Relaxed structures from a DFT study of these cases:
- a single Rh adatom on bare WC(0001), ending in W
- a 2-atom Rh cluster on bare WC(0001), ending in W
- a 3-atom Rh cluster on bare WC(0001), ending in W
- a 4-atom Rh cluster on bare WC(0001), ending in W
- a 5-atom Rh cluster on bare WC(0001), ending in W
- a 6-atom Rh cluster on bare WC(0001), ending in W

They can include metastable forms and reference structures, such as a clean host or a free molecule. Learned potentials proposed many of the starting structures, and made any amorphous part.

A slab (C36Rh4W48, net moment 2.7 μB), relaxed in r2SCAN+rVV10 with the first 36 atoms held:
88
Lattice="10.0706 0 0 -5.0353 8.7213 0 0 0 27" pbc="T T F"
W 0 0 2
W 5.035 0 2
W 2.518 1.454 2
W 7.553 1.454 2
W 0 2.907 2
W 5.035 2.907 2
W -2.518 4.361 2
W 2.518 4.361 2
W 0 5.814 2
W 5.035 5.814 2
W -2.518 7.268 2
W 2.518 7.268 2
C 1.678 0 3.416
C 6.714 0 3.416
C -0.839 1.454 3.416
C 4.196 1.454 3.416
C 1.678 2.907 3.416
C 6.714 2.907 3.416
C -0.839 4.361 3.416
C 4.196 4.361 3.416
C -3.357 5.814 3.416
C 1.678 5.814 3.416
C -0.839 7.268 3.416
C 4.196 7.268 3.416
W 0 0 4.833
W 5.035 0 4.833
W 2.518 1.454 4.833
W 7.553 1.454 4.833
W 0 2.907 4.833
W 5.035 2.907 4.833
W -2.518 4.361 4.833
W 2.518 4.361 4.833
W 0 5.814 4.833
W 5.035 5.814 4.833
W -2.518 7.268 4.833
W 2.518 7.268 4.833
C 1.679 0.001 6.25
C 1.679 2.906 6.25
C -0.84 4.361 6.25
C -3.357 5.814 6.25
C 1.679 5.815 6.25
C 4.195 7.268 6.25
C 6.714 0.001 6.256
C -0.84 1.454 6.251
C 4.197 1.454 6.256
C 6.713 2.907 6.256
C 4.196 4.361 6.251
C -0.839 7.268 6.25
W 0.004 0.001 7.664
W 5.035 -0.001 7.676
W 2.518 1.454 7.668
W 7.554 1.454 7.678
W 0.004 2.906 7.664
W 5.035 2.908 7.678
W -2.518 4.36 7.668
W 2.516 4.365 7.664
W -0.003 5.811 7.664
W 5.033 5.818 7.664
W -2.519 7.264 7.664
W 2.518 7.268 7.668
C -0.822 1.454 9.082
C 4.186 1.454 9.111
C 1.676 2.911 9.093
C 6.718 2.916 9.112
C -0.833 4.361 9.092
C 4.187 4.376 9.081
C -3.36 5.819 9.091
C 1.676 5.811 9.092
C -0.848 7.252 9.079
C 4.201 7.268 9.093
C -3.358 8.718 9.093
C 1.684 8.713 9.111
W 2.496 1.454 10.473
W 7.625 1.453 10.51
W 0.01 2.917 10.452
W 4.998 2.969 10.507
W -2.506 4.382 10.475
W 2.507 4.365 10.451
W 0.001 5.802 10.451
W 5.039 5.828 10.452
W 2.529 7.248 10.473
W -2.528 7.263 10.451
W -5.026 8.714 10.451
W -0.036 8.66 10.501
Rh 6.643 0.12 12.422
Rh 4.357 1.453 12.425
Rh 6.66 2.816 12.416
Rh 5.912 1.479 14.47

A slab (C36Rh4W48), relaxed in RPBE with the first 36 atoms held:
88
Lattice="10.0706 0 0 -5.0353 8.7213 0 0 0 27" pbc="T T F"
W 0 0 2
W 5.035 0 2
W 2.518 1.454 2
W 7.553 1.454 2
W 0 2.907 2
W 5.035 2.907 2
W -2.518 4.361 2
W 2.518 4.361 2
W 0 5.814 2
W 5.035 5.814 2
W -2.518 7.268 2
W 2.518 7.268 2
C 1.678 0 3.416
C 6.714 0 3.416
C -0.839 1.454 3.416
C 4.196 1.454 3.416
C 1.678 2.907 3.416
C 6.714 2.907 3.416
C -0.839 4.361 3.416
C 4.196 4.361 3.416
C -3.357 5.814 3.416
C 1.678 5.814 3.416
C -0.839 7.268 3.416
C 4.196 7.268 3.416
W 0 0 4.833
W 5.035 0 4.833
W 2.518 1.454 4.833
W 7.553 1.454 4.833
W 0 2.907 4.833
W 5.035 2.907 4.833
W -2.518 4.361 4.833
W 2.518 4.361 4.833
W 0 5.814 4.833
W 5.035 5.814 4.833
W -2.518 7.268 4.833
W 2.518 7.268 4.833
C 6.715 0.001 6.268
C 4.197 1.454 6.267
C 9.229 1.454 6.266
C 1.679 2.908 6.266
C 6.712 2.909 6.272
C -0.84 4.362 6.267
C 4.195 4.362 6.273
C -3.357 5.816 6.268
C 1.68 5.814 6.273
C -0.837 7.268 6.272
C 4.196 7.268 6.267
C -3.356 8.719 6.266
W 0 0.001 7.69
W 5.037 0 7.706
W 2.516 1.45 7.696
W 7.551 1.454 7.7
W -0.003 2.904 7.696
W 5.032 2.908 7.706
W -2.518 4.362 7.706
W 2.517 4.36 7.707
W 0.003 5.812 7.706
W 5.037 5.816 7.71
W -2.517 7.267 7.7
W 2.518 7.27 7.71
C 4.186 1.442 9.129
C 9.229 1.45 9.137
C 1.664 2.883 9.134
C -0.844 4.346 9.129
C 6.709 5.817 9.135
C 4.198 7.272 9.133
C -3.358 8.717 9.137
C 1.683 8.719 9.135
C 6.711 2.907 9.164
C 4.191 4.358 9.16
C 1.679 5.809 9.16
C -0.838 7.266 9.164
W 0.004 0.007 10.493
W 2.503 1.438 10.51
W 7.552 1.449 10.544
W -0.006 2.886 10.51
W -2.521 7.265 10.544
W 5.046 0.025 10.557
W 5.003 2.878 10.56
W 2.488 4.309 10.558
W -2.501 4.383 10.557
W -0.009 5.772 10.559
W 5.049 5.858 10.573
W 2.548 7.302 10.573
Rh 6.716 3.013 12.468
Rh 4.218 4.47 12.477
Rh 1.762 5.888 12.477
Rh -0.748 7.323 12.468

A slab (C36Rh4W48), relaxed in PBEsol with the first 36 atoms held:
88
Lattice="10.0706 0 0 -5.0353 8.7213 0 0 0 27" pbc="T T F"
W 0 0 2
W 5.035 0 2
W 2.518 1.454 2
W 7.553 1.454 2
W 0 2.907 2
W 5.035 2.907 2
W -2.518 4.361 2
W 2.518 4.361 2
W 0 5.814 2
W 5.035 5.814 2
W -2.518 7.268 2
W 2.518 7.268 2
C 1.678 0 3.416
C 6.714 0 3.416
C -0.839 1.454 3.416
C 4.196 1.454 3.416
C 1.678 2.907 3.416
C 6.714 2.907 3.416
C -0.839 4.361 3.416
C 4.196 4.361 3.416
C -3.357 5.814 3.416
C 1.678 5.814 3.416
C -0.839 7.268 3.416
C 4.196 7.268 3.416
W 0 0 4.833
W 5.035 0 4.833
W 2.518 1.454 4.833
W 7.553 1.454 4.833
W 0 2.907 4.833
W 5.035 2.907 4.833
W -2.518 4.361 4.833
W 2.518 4.361 4.833
W 0 5.814 4.833
W 5.035 5.814 4.833
W -2.518 7.268 4.833
W 2.518 7.268 4.833
C 6.715 0 6.244
C 4.197 1.454 6.243
C 9.229 1.454 6.243
C 1.679 2.907 6.242
C 6.713 2.909 6.248
C -0.84 4.361 6.243
C 4.196 4.362 6.248
C -3.357 5.816 6.245
C 1.68 5.815 6.248
C -0.838 7.268 6.248
C 4.196 7.267 6.244
C -3.356 8.72 6.243
W 0 0.001 7.649
W 5.036 0 7.662
W 2.516 1.449 7.654
W 7.551 1.454 7.658
W -0.003 2.903 7.654
W 5.031 2.909 7.659
W -2.518 4.362 7.662
W 2.517 4.36 7.66
W 0.003 5.811 7.659
W 5.037 5.816 7.666
W -2.517 7.267 7.658
W 2.518 7.27 7.666
C 6.72 -0.001 9.073
C 4.185 1.442 9.064
C 9.227 1.45 9.076
C 1.664 2.882 9.069
C 6.709 2.908 9.096
C -0.844 4.346 9.064
C 4.19 4.357 9.09
C -3.361 5.819 9.073
C 1.679 5.807 9.09
C -0.836 7.264 9.096
C 4.199 7.273 9.07
C -3.358 8.715 9.076
W 0.004 0.007 10.411
W 2.503 1.437 10.427
W -0.007 2.886 10.427
W 5.049 0.026 10.47
W 7.547 1.457 10.463
W 4.996 2.88 10.469
W 2.487 4.308 10.468
W -2.502 4.386 10.47
W -0.004 5.767 10.469
W 5.05 5.861 10.486
W -2.512 7.264 10.463
W 2.551 7.304 10.486
Rh 6.681 3.032 12.324
Rh 4.208 4.47 12.334
Rh 1.767 5.879 12.334
Rh -0.715 7.303 12.324

A slab (C36Rh4W48), relaxed in RPBE with the first 36 atoms held:
88
Lattice="10.0706 0 0 -5.0353 8.7213 0 0 0 27" pbc="T T F"
W 0 0 2
W 5.035 0 2
W 2.518 1.454 2
W 7.553 1.454 2
W 0 2.907 2
W 5.035 2.907 2
W -2.518 4.361 2
W 2.518 4.361 2
W 0 5.814 2
W 5.035 5.814 2
W -2.518 7.268 2
W 2.518 7.268 2
C 1.678 0 3.416
C 6.714 0 3.416
C -0.839 1.454 3.416
C 4.196 1.454 3.416
C 1.678 2.907 3.416
C 6.714 2.907 3.416
C -0.839 4.361 3.416
C 4.196 4.361 3.416
C -3.357 5.814 3.416
C 1.678 5.814 3.416
C -0.839 7.268 3.416
C 4.196 7.268 3.416
W 0 0 4.833
W 5.035 0 4.833
W 2.518 1.454 4.833
W 7.553 1.454 4.833
W 0 2.907 4.833
W 5.035 2.907 4.833
W -2.518 4.361 4.833
W 2.518 4.361 4.833
W 0 5.814 4.833
W 5.035 5.814 4.833
W -2.518 7.268 4.833
W 2.518 7.268 4.833
C 1.678 0.001 6.269
C 6.713 0.001 6.273
C -0.839 1.454 6.27
C 4.197 1.454 6.274
C 1.678 2.907 6.269
C 6.713 2.907 6.273
C -0.84 4.361 6.269
C 4.196 4.361 6.27
C -3.356 5.814 6.269
C 1.679 5.814 6.269
C -0.839 7.268 6.27
C 4.196 7.267 6.269
W 0.004 0 7.7
W 2.517 1.454 7.703
W 7.554 1.454 7.711
W 0.004 2.907 7.7
W 5.035 2.908 7.711
W -2.517 4.361 7.703
W 2.516 4.364 7.7
W -0.002 5.811 7.7
W 5.033 5.817 7.7
W -2.519 7.265 7.7
W 2.518 7.267 7.703
W -0.001 8.72 7.711
C -0.826 1.454 9.137
C 1.676 2.91 9.145
C -0.836 4.361 9.145
C 4.189 4.373 9.137
C -3.358 5.818 9.145
C 1.677 5.811 9.145
C -0.846 7.256 9.137
C 4.199 7.267 9.145
C -3.359 8.718 9.145
C 4.189 1.454 9.161
C 6.717 2.913 9.161
C 1.682 8.715 9.161
W 2.501 1.454 10.541
W 0.01 2.914 10.519
W -2.509 4.376 10.541
W 2.506 4.366 10.519
W 0.001 5.802 10.52
W 5.036 5.827 10.519
W -2.529 7.263 10.52
W 2.526 7.253 10.541
W -5.025 8.714 10.519
W 7.61 1.454 10.57
W 5.007 2.957 10.57
W -0.029 8.672 10.57
Rh 6.648 0.113 12.542
Rh 4.326 1.454 12.542
Rh 6.647 2.792 12.543
Rh 5.874 1.453 14.598

A slab (C36Rh4W48), relaxed in PBEsol with the first 36 atoms held:
88
Lattice="10.0706 0 0 -5.0353 8.7213 0 0 0 27" pbc="T T F"
W 0 0 2
W 5.035 0 2
W 2.518 1.454 2
W 7.553 1.454 2
W 0 2.907 2
W 5.035 2.907 2
W -2.518 4.361 2
W 2.518 4.361 2
W 0 5.814 2
W 5.035 5.814 2
W -2.518 7.268 2
W 2.518 7.268 2
C 1.678 0 3.416
C 6.714 0 3.416
C -0.839 1.454 3.416
C 4.196 1.454 3.416
C 1.678 2.907 3.416
C 6.714 2.907 3.416
C -0.839 4.361 3.416
C 4.196 4.361 3.416
C -3.357 5.814 3.416
C 1.678 5.814 3.416
C -0.839 7.268 3.416
C 4.196 7.268 3.416
W 0 0 4.833
W 5.035 0 4.833
W 2.518 1.454 4.833
W 7.553 1.454 4.833
W 0 2.907 4.833
W 5.035 2.907 4.833
W -2.518 4.361 4.833
W 2.518 4.361 4.833
W 0 5.814 4.833
W 5.035 5.814 4.833
W -2.518 7.268 4.833
W 2.518 7.268 4.833
C 1.679 0.001 6.245
C 6.714 0 6.249
C -0.838 1.454 6.245
C 4.196 1.454 6.249
C 1.679 2.907 6.245
C 6.713 2.907 6.249
C -0.84 4.361 6.245
C 4.196 4.362 6.245
C -3.357 5.814 6.245
C 1.679 5.815 6.245
C -0.84 7.267 6.245
C 4.196 7.268 6.245
W 0.005 0 7.657
W 2.516 1.454 7.66
W 7.555 1.454 7.665
W 0.005 2.907 7.657
W 5.034 2.909 7.665
W -2.517 4.362 7.66
W 2.515 4.365 7.657
W -0.003 5.81 7.657
W 5.033 5.819 7.657
W -2.52 7.264 7.657
W 2.518 7.267 7.66
W -0.001 8.719 7.665
C -0.82 1.454 9.07
C 4.187 1.454 9.09
C 1.677 2.911 9.082
C 6.718 2.915 9.089
C -0.836 4.36 9.082
C 4.186 4.378 9.071
C -3.359 5.817 9.082
C 1.676 5.811 9.082
C -0.849 7.251 9.07
C 4.2 7.268 9.082
C -3.359 8.718 9.082
C 1.683 8.714 9.089
W 0.011 2.915 10.436
W 2.505 4.367 10.436
W 0.001 5.8 10.436
W 5.037 5.828 10.436
W -2.53 7.262 10.436
W -5.024 8.714 10.436
W 2.507 1.454 10.46
W 7.615 1.454 10.474
W 5.005 2.961 10.474
W -2.512 4.37 10.459
W 2.523 7.259 10.46
W -0.031 8.668 10.474
Rh 6.636 0.135 12.391
Rh 4.352 1.454 12.391
Rh 6.636 2.772 12.391
Rh 5.874 1.454 14.396

A slab (C36Rh5W48), relaxed in r2SCAN+rVV10 with the first 36 atoms held:
89
Lattice="10.0706 0 0 -5.0353 8.7213 0 0 0 27" pbc="T T F"
W 0 0 2
W 5.035 0 2
W 2.518 1.454 2
W 7.553 1.454 2
W 0 2.907 2
W 5.035 2.907 2
W -2.518 4.361 2
W 2.518 4.361 2
W 0 5.814 2
W 5.035 5.814 2
W -2.518 7.268 2
W 2.518 7.268 2
C 1.678 0 3.416
C 6.714 0 3.416
C -0.839 1.454 3.416
C 4.196 1.454 3.416
C 1.678 2.907 3.416
C 6.714 2.907 3.416
C -0.839 4.361 3.416
C 4.196 4.361 3.416
C -3.357 5.814 3.416
C 1.678 5.814 3.416
C -0.839 7.268 3.416
C 4.196 7.268 3.416
W 0 0 4.833
W 5.035 0 4.833
W 2.518 1.454 4.833
W 7.553 1.454 4.833
W 0 2.907 4.833
W 5.035 2.907 4.833
W -2.518 4.361 4.833
W 2.518 4.361 4.833
W 0 5.814 4.833
W 5.035 5.814 4.833
W -2.518 7.268 4.833
W 2.518 7.268 4.833
C 1.677 -0.001 6.248
C 6.713 -0.001 6.247
C 1.678 2.906 6.247
C 6.713 2.909 6.247
C -3.358 5.816 6.248
C 1.678 5.815 6.247
C 4.197 7.268 6.248
C -0.838 1.454 6.252
C 4.195 1.452 6.252
C -0.841 4.362 6.252
C 4.197 4.36 6.252
C -0.84 7.268 6.253
W 0 -0.001 7.664
W 2.517 1.453 7.673
W 7.556 1.454 7.665
W 0.001 2.91 7.665
W 5.036 2.904 7.665
W -2.519 4.362 7.673
W 2.521 4.36 7.665
W 0 5.818 7.667
W 5.035 5.815 7.664
W -2.519 7.268 7.673
W 2.523 7.268 7.667
W 0 8.717 7.668
C 4.201 1.444 9.105
C -0.834 1.454 9.103
C 1.691 2.905 9.067
C 6.726 2.91 9.067
C -0.835 4.368 9.105
C 4.201 4.359 9.103
C -3.358 5.817 9.079
C 1.7 5.821 9.074
C -0.833 7.267 9.105
C 4.202 7.267 9.091
C -3.357 8.719 9.079
C 1.7 8.716 9.075
W 0.006 0.004 10.474
W 2.478 1.442 10.498
W 7.534 1.448 10.475
W 0.039 2.928 10.48
W 5.074 2.889 10.479
W 2.499 4.366 10.476
W 7.513 4.372 10.497
W 0.053 5.824 10.485
W 5.042 5.813 10.474
W -2.564 7.267 10.504
W 2.532 7.268 10.457
W 0.053 8.714 10.485
Rh 9.15 1.53 12.346
Rh 4.112 4.284 12.347
Rh 4.107 1.416 12.359
Rh -0.926 4.397 12.36
Rh -0.969 7.265 12.354

A slab (C36Rh5W48, net moment 1.7 μB), relaxed in r2SCAN+rVV10 with the first 36 atoms held:
89
Lattice="10.0706 0 0 -5.0353 8.7213 0 0 0 27" pbc="T T F"
W 0 0 2
W 5.035 0 2
W 2.518 1.454 2
W 7.553 1.454 2
W 0 2.907 2
W 5.035 2.907 2
W -2.518 4.361 2
W 2.518 4.361 2
W 0 5.814 2
W 5.035 5.814 2
W -2.518 7.268 2
W 2.518 7.268 2
C 1.678 0 3.416
C 6.714 0 3.416
C -0.839 1.454 3.416
C 4.196 1.454 3.416
C 1.678 2.907 3.416
C 6.714 2.907 3.416
C -0.839 4.361 3.416
C 4.196 4.361 3.416
C -3.357 5.814 3.416
C 1.678 5.814 3.416
C -0.839 7.268 3.416
C 4.196 7.268 3.416
W 0 0 4.833
W 5.035 0 4.833
W 2.518 1.454 4.833
W 7.553 1.454 4.833
W 0 2.907 4.833
W 5.035 2.907 4.833
W -2.518 4.361 4.833
W 2.518 4.361 4.833
W 0 5.814 4.833
W 5.035 5.814 4.833
W -2.518 7.268 4.833
W 2.518 7.268 4.833
C 1.678 0 6.248
C 9.229 1.452 6.25
C 1.679 2.906 6.247
C 4.196 4.357 6.25
C 1.678 5.814 6.248
C 4.194 7.268 6.247
C 6.712 0.003 6.252
C 4.199 1.454 6.253
C 6.714 2.908 6.257
C -0.841 4.361 6.252
C -3.356 5.813 6.252
C -0.837 7.272 6.254
W 5.037 0.003 7.68
W 10.068 0.001 7.662
W 2.52 1.453 7.663
W 7.55 1.453 7.677
W 0 2.902 7.662
W 5.036 2.904 7.677
W -2.516 4.363 7.677
W 2.52 4.359 7.662
W 0.003 5.816 7.67
W 5.031 5.812 7.662
W -2.518 7.271 7.67
W 2.516 7.27 7.663
C 1.671 0.009 9.077
C 6.715 0.004 9.104
C 9.228 1.435 9.076
C 4.199 1.457 9.104
C 1.685 2.898 9.081
C 6.716 2.911 9.131
C 4.181 4.349 9.076
C -0.825 4.356 9.092
C 1.69 5.813 9.077
C 6.702 5.824 9.092
C -0.829 7.285 9.106
C 4.184 7.269 9.081
W 2.517 1.455 10.445
W 2.519 7.268 10.445
W 5.044 0.015 10.508
W 7.572 1.434 10.508
W 0.027 2.849 10.457
W 5.009 2.914 10.509
W 2.511 4.346 10.45
W -2.5 4.391 10.508
W 0.045 5.823 10.487
W 4.971 5.809 10.457
W -2.532 7.311 10.487
W 5.026 8.708 10.45
Rh 6.759 2.987 12.388
Rh -0.61 4.294 12.377
Rh 6.541 5.98 12.377
Rh -1.024 6.948 12.477
Rh -2.323 4.698 14.075

A slab (C36Rh5W48), relaxed in RPBE with the first 36 atoms held:
89
Lattice="10.0706 0 0 -5.0353 8.7213 0 0 0 27" pbc="T T F"
W 0 0 2
W 5.035 0 2
W 2.518 1.454 2
W 7.553 1.454 2
W 0 2.907 2
W 5.035 2.907 2
W -2.518 4.361 2
W 2.518 4.361 2
W 0 5.814 2
W 5.035 5.814 2
W -2.518 7.268 2
W 2.518 7.268 2
C 1.678 0 3.416
C 6.714 0 3.416
C -0.839 1.454 3.416
C 4.196 1.454 3.416
C 1.678 2.907 3.416
C 6.714 2.907 3.416
C -0.839 4.361 3.416
C 4.196 4.361 3.416
C -3.357 5.814 3.416
C 1.678 5.814 3.416
C -0.839 7.268 3.416
C 4.196 7.268 3.416
W 0 0 4.833
W 5.035 0 4.833
W 2.518 1.454 4.833
W 7.553 1.454 4.833
W 0 2.907 4.833
W 5.035 2.907 4.833
W -2.518 4.361 4.833
W 2.518 4.361 4.833
W 0 5.814 4.833
W 5.035 5.814 4.833
W -2.518 7.268 4.833
W 2.518 7.268 4.833
C 1.677 -0.001 6.266
C 6.713 -0.001 6.266
C -0.838 1.455 6.271
C 4.196 1.452 6.271
C 1.678 2.907 6.266
C 6.713 2.908 6.266
C -0.84 4.362 6.271
C 4.197 4.359 6.271
C -3.358 5.816 6.266
C 1.678 5.815 6.266
C -0.84 7.268 6.272
C 4.198 7.268 6.266
W 0 0 7.698
W 2.516 1.453 7.707
W 7.555 1.454 7.7
W 0.001 2.91 7.703
W 5.036 2.905 7.703
W -2.519 4.362 7.707
W 2.52 4.361 7.7
W 0.001 5.818 7.704
W 5.035 5.815 7.698
W -2.52 7.268 7.707
W 2.522 7.268 7.7
W 0.001 8.718 7.704
C 1.692 2.905 9.122
C 6.727 2.91 9.122
C -3.355 5.816 9.13
C 1.699 5.821 9.128
C 4.201 7.268 9.139
C -3.355 8.72 9.13
C 1.699 8.715 9.128
C 4.198 1.447 9.159
C -0.835 1.452 9.156
C -0.837 4.367 9.159
C 4.2 4.362 9.156
C -0.835 7.268 9.158
W 7.538 1.447 10.544
W 2.503 4.367 10.545
W 5.045 5.819 10.536
W 2.533 7.268 10.521
W -5.026 8.717 10.536
W 2.484 1.444 10.565
W 0.036 2.92 10.55
W 5.071 2.895 10.55
W 7.519 4.371 10.565
W 0.049 5.821 10.554
W -2.557 7.268 10.57
W 0.049 8.715 10.554
Rh 4.112 1.424 12.476
Rh 9.154 1.498 12.461
Rh 4.117 4.315 12.461
Rh -0.923 4.389 12.476
Rh -0.968 7.267 12.471

A slab (C36Rh5W48), relaxed in PBEsol with the first 36 atoms held:
89
Lattice="10.0706 0 0 -5.0353 8.7213 0 0 0 27" pbc="T T F"
W 0 0 2
W 5.035 0 2
W 2.518 1.454 2
W 7.553 1.454 2
W 0 2.907 2
W 5.035 2.907 2
W -2.518 4.361 2
W 2.518 4.361 2
W 0 5.814 2
W 5.035 5.814 2
W -2.518 7.268 2
W 2.518 7.268 2
C 1.678 0 3.416
C 6.714 0 3.416
C -0.839 1.454 3.416
C 4.196 1.454 3.416
C 1.678 2.907 3.416
C 6.714 2.907 3.416
C -0.839 4.361 3.416
C 4.196 4.361 3.416
C -3.357 5.814 3.416
C 1.678 5.814 3.416
C -0.839 7.268 3.416
C 4.196 7.268 3.416
W 0 0 4.833
W 5.035 0 4.833
W 2.518 1.454 4.833
W 7.553 1.454 4.833
W 0 2.907 4.833
W 5.035 2.907 4.833
W -2.518 4.361 4.833
W 2.518 4.361 4.833
W 0 5.814 4.833
W 5.035 5.814 4.833
W -2.518 7.268 4.833
W 2.518 7.268 4.833
C 1.677 0 6.243
C 6.714 -0.001 6.242
C -0.839 1.454 6.247
C 4.195 1.452 6.247
C 1.679 2.907 6.242
C 6.714 2.908 6.242
C -0.841 4.362 6.247
C 4.196 4.36 6.247
C -3.358 5.815 6.243
C 1.678 5.815 6.242
C -0.84 7.268 6.248
C 4.197 7.268 6.244
W 0 -0.001 7.656
W 2.517 1.453 7.664
W 7.556 1.454 7.657
W 0.001 2.91 7.656
W 5.036 2.905 7.656
W -2.519 4.362 7.664
W 2.52 4.361 7.657
W 0 5.818 7.658
W 5.035 5.815 7.656
W -2.52 7.268 7.664
W 2.523 7.268 7.659
W 0 8.717 7.658
C 4.2 1.446 9.09
C -0.834 1.455 9.089
C 1.692 2.905 9.058
C 6.727 2.91 9.058
C -0.835 4.369 9.09
C 4.202 4.359 9.089
C -3.358 5.817 9.069
C 1.699 5.821 9.065
C -0.834 7.268 9.089
C 4.202 7.268 9.08
C -3.357 8.719 9.069
C 1.699 8.715 9.065
W 2.532 7.268 10.44
W 0.007 0.003 10.458
W 2.481 1.442 10.478
W 7.537 1.448 10.459
W 0.037 2.927 10.46
W 5.073 2.887 10.46
W 2.502 4.366 10.459
W 7.516 4.372 10.478
W 0.049 5.823 10.467
W 5.042 5.811 10.458
W -2.561 7.268 10.484
W 0.049 8.713 10.467
Rh 4.114 1.414 12.334
Rh 9.156 1.538 12.32
Rh 4.12 4.275 12.32
Rh -0.92 4.4 12.334
Rh -0.962 7.267 12.33

A slab (C36Rh5W48), relaxed in RPBE with the first 36 atoms held:
89
Lattice="10.0706 0 0 -5.0353 8.7213 0 0 0 27" pbc="T T F"
W 0 0 2
W 5.035 0 2
W 2.518 1.454 2
W 7.553 1.454 2
W 0 2.907 2
W 5.035 2.907 2
W -2.518 4.361 2
W 2.518 4.361 2
W 0 5.814 2
W 5.035 5.814 2
W -2.518 7.268 2
W 2.518 7.268 2
C 1.678 0 3.416
C 6.714 0 3.416
C -0.839 1.454 3.416
C 4.196 1.454 3.416
C 1.678 2.907 3.416
C 6.714 2.907 3.416
C -0.839 4.361 3.416
C 4.196 4.361 3.416
C -3.357 5.814 3.416
C 1.678 5.814 3.416
C -0.839 7.268 3.416
C 4.196 7.268 3.416
W 0 0 4.833
W 5.035 0 4.833
W 2.518 1.454 4.833
W 7.553 1.454 4.833
W 0 2.907 4.833
W 5.035 2.907 4.833
W -2.518 4.361 4.833
W 2.518 4.361 4.833
W 0 5.814 4.833
W 5.035 5.814 4.833
W -2.518 7.268 4.833
W 2.518 7.268 4.833
C 1.678 0 6.267
C 6.713 0.002 6.271
C 4.198 1.454 6.271
C 9.23 1.452 6.268
C 1.679 2.906 6.266
C 6.713 2.907 6.273
C -0.84 4.361 6.27
C 4.196 4.358 6.268
C -3.357 5.814 6.27
C 1.679 5.814 6.267
C -0.838 7.271 6.272
C 4.194 7.268 6.266
W 5.036 0.002 7.713
W 10.068 0.003 7.698
W 2.519 1.454 7.699
W 7.551 1.452 7.71
W 0.001 2.904 7.699
W 5.035 2.904 7.71
W -2.517 4.362 7.709
W 2.521 4.36 7.698
W 0.003 5.815 7.705
W 5.032 5.813 7.699
W -2.519 7.271 7.705
W 2.517 7.269 7.699
C 1.672 0.007 9.134
C 9.229 1.441 9.135
C 1.684 2.9 9.135
C -0.825 4.356 9.141
C 4.186 4.353 9.135
C 1.687 5.813 9.134
C 6.703 5.824 9.141
C 4.187 7.269 9.135
C 6.715 0.003 9.152
C 4.198 1.456 9.152
C 6.714 2.907 9.174
C -0.832 7.281 9.157
W 2.515 1.458 10.516
W 0.028 2.87 10.534
W 2.518 4.348 10.517
W 4.989 5.82 10.534
W 2.523 7.268 10.516
W 5.024 8.716 10.517
W 5.044 0.015 10.572
W 7.561 1.432 10.569
W 5.012 2.903 10.569
W -2.508 4.378 10.559
W 0.038 5.816 10.557
W -2.536 7.301 10.557
Rh 6.764 2.995 12.523
Rh -0.718 4.31 12.501
Rh 6.61 5.894 12.501
Rh -0.962 7.055 12.555
Rh -2.368 4.62 14.362

A slab (C36Rh5W48), relaxed in PBEsol with the first 36 atoms held:
89
Lattice="10.0706 0 0 -5.0353 8.7213 0 0 0 27" pbc="T T F"
W 0 0 2
W 5.035 0 2
W 2.518 1.454 2
W 7.553 1.454 2
W 0 2.907 2
W 5.035 2.907 2
W -2.518 4.361 2
W 2.518 4.361 2
W 0 5.814 2
W 5.035 5.814 2
W -2.518 7.268 2
W 2.518 7.268 2
C 1.678 0 3.416
C 6.714 0 3.416
C -0.839 1.454 3.416
C 4.196 1.454 3.416
C 1.678 2.907 3.416
C 6.714 2.907 3.416
C -0.839 4.361 3.416
C 4.196 4.361 3.416
C -3.357 5.814 3.416
C 1.678 5.814 3.416
C -0.839 7.268 3.416
C 4.196 7.268 3.416
W 0 0 4.833
W 5.035 0 4.833
W 2.518 1.454 4.833
W 7.553 1.454 4.833
W 0 2.907 4.833
W 5.035 2.907 4.833
W -2.518 4.361 4.833
W 2.518 4.361 4.833
W 0 5.814 4.833
W 5.035 5.814 4.833
W -2.518 7.268 4.833
W 2.518 7.268 4.833
C 1.678 0.001 6.243
C 6.713 0.002 6.247
C 4.198 1.454 6.248
C 9.229 1.452 6.244
C 1.68 2.906 6.242
C 6.713 2.906 6.25
C -0.839 4.361 6.245
C 4.196 4.357 6.244
C -3.357 5.815 6.245
C 1.68 5.814 6.243
C -0.837 7.272 6.247
C 4.194 7.268 6.242
W 5.036 0.002 7.672
W 10.067 0.003 7.655
W 2.52 1.454 7.657
W 7.549 1.451 7.668
W 0.002 2.902 7.654
W 5.035 2.903 7.669
W -2.517 4.362 7.66
W 2.522 4.359 7.655
W 0.005 5.816 7.659
W 5.03 5.813 7.654
W -2.519 7.273 7.659
W 2.517 7.27 7.657
C 1.67 0.01 9.068
C 6.713 0.002 9.093
C 9.227 1.439 9.072
C 4.199 1.454 9.093
C 1.686 2.899 9.07
C 6.713 2.906 9.108
C 4.186 4.35 9.072
C -0.819 4.355 9.068
C 1.692 5.812 9.068
C 6.699 5.829 9.068
C -0.831 7.283 9.09
C 4.185 7.271 9.07
W 2.515 1.457 10.433
W 0.03 2.866 10.446
W 2.518 4.345 10.433
W 4.985 5.82 10.445
W 2.521 7.268 10.433
W 5.021 8.714 10.433
W 5.04 0.008 10.49
W 7.558 1.436 10.489
W 5.017 2.903 10.489
W -2.503 4.386 10.457
W 0.042 5.814 10.465
W -2.539 7.304 10.465
Rh -0.724 4.311 12.348
Rh 6.613 5.889 12.348
Rh 6.795 3.049 12.388
Rh -1.014 6.966 12.437
Rh -2.33 4.686 14.157
